Relaxed surfaces of Ta5Si3 (I4/mcm)

Miller indices refer to the conventional cell with roughly a = 9.9 Å, c = 5.1 Å. A slab's termination, or an adsorbate's site, needn't be the most stable one. Unless it was free, the lattice is the bulk crystal's, which may come from another functional.

A (110) slab (12 Si and 20 Ta atoms), relaxed in RPBE with the first 16 atoms held:
32
Lattice="5.1552 0 0 2.5776 7.1041 0 0 0 27.6522" pbc="T T F"
Ta 2.578 2.096 10.578
Ta 2.578 5.008 10.578
Si 5.155 3.552 10.747
Ta 5.155 1.032 11.642
Ta 5.155 6.073 11.642
Si 2.578 1.201 13.098
Ta 1.289 3.552 13.098
Ta 3.866 3.552 13.098
Si 2.578 5.903 13.098
Ta 5.155 1.032 14.554
Ta 5.155 6.073 14.554
Si 5.155 3.552 15.449
Ta 2.578 2.096 15.619
Ta 2.578 5.008 15.619
Si 1.289 0 16.65
Si 3.866 0 16.65
Ta 2.578 0.813 7.574
Ta 2.578 6.291 7.574
Si 2.578 3.552 8.188
Ta 5.155 2.045 8.562
Ta 5.155 5.06 8.562
Si 1.289 0 9.622
Si 3.866 0 9.622
Ta 5.155 2.126 17.614
Ta 5.155 4.978 17.614
Si 2.578 3.552 17.774
Ta 2.578 1.053 18.824
Ta 2.578 6.052 18.824
Ta 1.299 3.552 20.019
Ta 3.856 3.552 20.019
Si 5.155 1.254 20.148
Si 5.155 5.85 20.148

A (110) slab (12 Si and 20 Ta atoms), relaxed in RPBE with the first 22 atoms held:
32
Lattice="5.1552 0 0 2.5776 7.1041 0 0 0 27.6522" pbc="T T F"
Si 5.155 1.254 6.254
Si 5.155 5.85 6.254
Ta 1.299 3.552 6.384
Ta 3.856 3.552 6.384
Ta 2.578 1.053 7.578
Ta 2.578 6.052 7.578
Si 2.578 3.552 8.628
Ta 5.155 2.126 8.788
Ta 5.155 4.978 8.788
Si 1.289 0 9.752
Si 3.866 0 9.752
Ta 2.578 2.096 10.784
Ta 2.578 5.008 10.784
Si 5.155 3.552 10.953
Ta 5.155 1.032 11.848
Ta 5.155 6.073 11.848
Si 2.578 1.201 13.304
Ta 1.289 3.552 13.304
Ta 3.866 3.552 13.304
Si 2.578 5.903 13.304
Ta 5.155 1.032 14.76
Ta 5.155 6.073 14.76
Si 5.155 3.552 15.669
Ta 2.578 2.112 15.896
Ta 2.578 4.992 15.896
Si 1.289 0 16.789
Si 3.866 0 16.789
Ta 5.155 2.044 17.859
Ta 5.155 5.06 17.859
Si 2.578 3.552 18.282
Ta 2.578 0.814 18.841
Ta 2.578 6.29 18.841

A (110) slab with CO added as an adsorbate (1 C, 1 O, 12 Si and 20 Ta atoms), relaxed in RPBE with the first 22 atoms held:
34
Lattice="5.1552 0 0 2.5776 7.1041 0 0 0 27.6522" pbc="T T F"
Si 5.155 1.254 6.254
Si 5.155 5.85 6.254
Ta 1.299 3.552 6.384
Ta 3.856 3.552 6.384
Ta 2.578 1.053 7.578
Ta 2.578 6.052 7.578
Si 2.578 3.552 8.628
Ta 5.155 2.126 8.788
Ta 5.155 4.978 8.788
Si 1.289 0 9.752
Si 3.866 0 9.752
Ta 2.578 2.096 10.784
Ta 2.578 5.008 10.784
Si 5.155 3.552 10.953
Ta 5.155 1.032 11.848
Ta 5.155 6.073 11.848
Si 2.578 1.201 13.304
Ta 1.289 3.552 13.304
Ta 3.866 3.552 13.304
Si 2.578 5.903 13.304
Ta 5.155 1.032 14.76
Ta 5.155 6.073 14.76
Si 5.146 3.56 15.653
Ta 2.572 2.113 15.855
Ta 2.597 4.997 15.898
Si 1.293 0.015 16.78
Si 3.858 0.01 16.796
Ta 5.178 2.094 17.828
Ta 5.176 5.036 17.867
Si 2.53 3.527 18.208
Ta 2.599 0.949 18.828
Ta 2.641 6.32 18.929
C 4.457 6.136 19.782
O 5.797 6.098 19.97

A (110) slab with CO added as an adsorbate (1 C, 1 O, 12 Si and 20 Ta atoms), relaxed in RPBE with the first 22 atoms held:
34
Lattice="5.1552 0 0 2.5776 7.1041 0 0 0 27.6522" pbc="T T F"
Si 5.155 1.254 6.254
Si 5.155 5.85 6.254
Ta 1.299 3.552 6.384
Ta 3.856 3.552 6.384
Ta 2.578 1.053 7.578
Ta 2.578 6.052 7.578
Si 2.578 3.552 8.628
Ta 5.155 2.126 8.788
Ta 5.155 4.978 8.788
Si 1.289 0 9.752
Si 3.866 0 9.752
Ta 2.578 2.096 10.784
Ta 2.578 5.008 10.784
Si 5.155 3.552 10.953
Ta 5.155 1.032 11.848
Ta 5.155 6.073 11.848
Si 2.578 1.201 13.304
Ta 1.289 3.552 13.304
Ta 3.866 3.552 13.304
Si 2.578 5.903 13.304
Ta 5.155 1.032 14.76
Ta 5.155 6.073 14.76
Si 5.144 3.552 15.654
Ta 2.566 2.112 15.88
Ta 2.573 4.992 15.863
Si 3.859 0.003 16.814
Si 3.87 7.095 16.815
Ta 5.159 2.062 17.814
Ta 5.197 5.02 17.833
Si 2.582 3.563 18.249
Ta 2.574 6.289 18.912
Ta 2.603 0.826 18.99
C 4.247 0.289 20.359
O 3.355 0.945 20.983
